Relaxed surfaces of S (P3221)

Miller indices refer to the conventional cell with roughly a = 7.5 Å, c = 4.4 Å. A slab's termination, or an adsorbate's site, needn't be the most stable one. Unless it was free, the lattice is the bulk crystal's, which may come from another functional.

A (11-20) slab (S27), relaxed in r2SCAN+D4 with the first 9 atoms held:
27
Lattice="4.3686 0 0 0 13.1774 0 0 0 22.889" pbc="T T F"
S 0.728 6.589 10.604
S 1.785 1.538 10.929
S 4.04 11.639 10.929
S 0.329 2.979 11.145
S 1.128 10.198 11.145
S 2.184 5.853 11.877
S 3.64 7.324 11.877
S 3.241 2.071 12.285
S 2.584 11.106 12.285
S 0.728 0 6.791
S 4.019 5.064 7.125
S 1.805 8.114 7.125
S 1.116 3.629 7.3
S 0.34 9.548 7.3
S 3.639 0.744 8.044
S 2.186 12.433 8.044
S 2.57 4.51 8.475
S 3.255 8.667 8.475
S 0.728 0 14.401
S 4.073 5.013 14.719
S 1.752 8.165 14.719
S 1.163 3.588 15.015
S 0.293 9.59 15.015
S 3.642 0.727 15.683
S 2.183 12.45 15.683
S 2.617 4.559 16.106
S 3.207 8.619 16.106

A (10-10) slab (S18), relaxed in r2SCAN+D4:
18
Lattice="4.3686 0 0 0 7.608 0 0 0 26.1472" pbc="T T F"
S 4.155 0.28 6.786
S 1.247 6.773 7.723
S 2.701 0.548 8.218
S 0.676 3.352 9.037
S 3.59 4.649 9.721
S 2.132 3.398 10.502
S 0.362 0.506 11.332
S 1.821 6.78 11.904
S 3.275 0.342 12.782
S 4.006 4.146 13.365
S 1.091 2.976 14.243
S 2.551 4.31 14.816
S 0.78 7.202 15.646
S 3.691 0.845 16.426
S 2.237 7.156 17.111
S 0.212 4.352 17.929
S 1.665 2.969 18.424
S 3.126 4.084 19.361

A (21-30) slab (S45), relaxed in r2SCAN+D4 with the first 18 atoms held:
45
Lattice="4.3686 0 0 0 20.1288 0 0 0 26.7011" pbc="T T F"
S 3.64 2.24 11.037
S 0.329 17.964 11.139
S 1.785 16.508 11.199
S 2.184 0.796 11.315
S 4.04 13.487 11.781
S 1.128 12.113 12.265
S 0.728 8.466 12.416
S 3.241 17.288 12.43
S 2.584 13.22 13.213
S 3.64 9.429 13.528
S 0.329 5.024 13.63
S 1.785 3.568 13.69
S 2.184 7.985 13.806
S 4.04 0.547 14.271
S 1.128 19.302 14.756
S 3.241 4.348 14.921
S 0.728 15.655 14.906
S 2.584 0.28 15.703
S 4.208 19.286 6.752
S 1.299 17.926 7.278
S 0.78 14.262 7.418
S 2.754 19.07 8.193
S 3.693 15.215 8.523
S 0.364 10.772 8.607
S 1.828 9.328 8.707
S 2.237 13.753 8.782
S 4.033 6.305 9.275
S 1.13 4.936 9.741
S 0.728 1.28 9.931
S 3.278 10.129 9.927
S 2.584 6.037 10.712
S 3.641 16.601 16.042
S 1.762 10.768 16.197
S 0.303 12.223 16.158
S 2.187 15.155 16.283
S 4.025 7.699 16.79
S 1.114 6.326 17.282
S 0.666 2.661 17.396
S 3.218 11.529 17.444
S 2.568 7.44 18.225
S 3.578 3.616 18.515
S 1.59 17.902 18.672
S 0.135 19.367 18.686
S 2.118 2.192 18.799
S 3.05 18.624 19.939
